ScVSb (I4/mmm)

ScVSb was derived from ZrVSb (I4/mmm; itself a constructed crystal) by replacing Zr by Sc.

Method
Our DFT code relaxed the cell in r2SCAN, with our DFT code's soft PAW datasets, plane waves to 500 eV, Gaussian smearing of 0.1 eV. A copy was also relaxed with the hybrid HSE06 (our DFT code), PBEsol (our DFT code) and the hybrid HISS+SOC (our DFT code).

Computing times, on virtual CPUs of a shared AMD EPYC server
Method | k-points | One run
r2SCAN (our DFT code) | 9×9×9 | 36 s on 1 CPU
r2SCAN (VASP) | 9×9×9 | not given
PBEsol (our DFT code) | 9×9×9 | 27 s on 1 CPU
MS0 (VASP) | 9×9×9 | not given
HSE06 (our DFT code) | 7×7×7 | 51 s on 4 CPUs
HISS+SOC (our DFT code) | 7×7×7 | 3.3 min on 16 CPUs
PBEsol+DMFT (w2dynamics) | 10×10×10 | not given
One run is the wall time to compute the 6-atom cell from scratch, at fixed geometry with those k-points, plus any analysis of its bands, orbitals and charges, which differs between methods. DMFT's k-points and times are for primitive cells, which can have fewer atoms, and one run covers its bands and all the iterations of its loop.

HSE06 tends to make a metal's bands too wide and its moments too large, so a GGA is often nearer to measurement. HISS+SOC tends to make a metal's bands too wide and its moments too large, so a GGA is often nearer to measurement. HISS is a doubly range-separated hybrid on PBE, with exact exchange only at middle range. The density of states is a broadened average over interpolated bands, and can be 20% or more from the value at the Fermi level itself.

Structure
The crystal is tetragonal (I4/mmm). Its primitive cell in extended XYZ format, in Å:
6
Lattice="-3.9732 0 0 0 3.9732 0 1.9866 -1.9866 -7.3975" pbc="T T T"
V 0 1.987 0
V -1.987 0 0
Sc -1.987 1.987 -4.906
Sc 0 0 -2.492
Sb -1.987 1.987 -1.941
Sb 0 0 -5.457

Properties
Property | Method and value
Formation energy (eV/atom) | r2SCAN gives −0.606, HSE06 gives −0.646, PBEsol gives −0.554
Volume per atom (Å³) | r2SCAN gives 19.46, HSE06 gives 19.16, PBEsol gives 18.88, HISS+SOC gives 19.70
Bulk modulus (GPa) | r2SCAN gives 109, HSE06 gives 114, PBEsol gives 112
Density of states at E_F (states/eV per atom) | r2SCAN gives 0.80, HSE06 gives 0.63, PBEsol gives 0.79, HISS+SOC gives 0.47
Shear modulus (GPa) | r2SCAN gives 57, HSE06 gives 59, PBEsol gives 56
Debye temperature from elasticity (K) | r2SCAN gives 376, HSE06 gives 378, PBEsol gives 370

It has no band gap in r2SCAN, and the states at the Fermi level are mainly V d and Sc d. It has none in HSE06 or HISS+SOC either. Dynamical mean-field theory (PBEsol+DMFT in w2dynamics; U = 4.9 eV and J = 0.64 eV on V d; a static U of 2 eV on Sb p) describes the paramagnet at 600 K. Such results depend on U and J, and some true Mott insulators stay metals. The paramagnet is a Fermi liquid. It has a mass enhancement of 1.4 and no large unscreened d moment.

Stability
At 0 K, PBEsol finds no imaginary vibration at the zone centre, though the machine-learned potential PET-MAD-S 1.6 finds it unstable, with imaginary vibration in a supercell of 24 atoms (down to 133i cm⁻¹).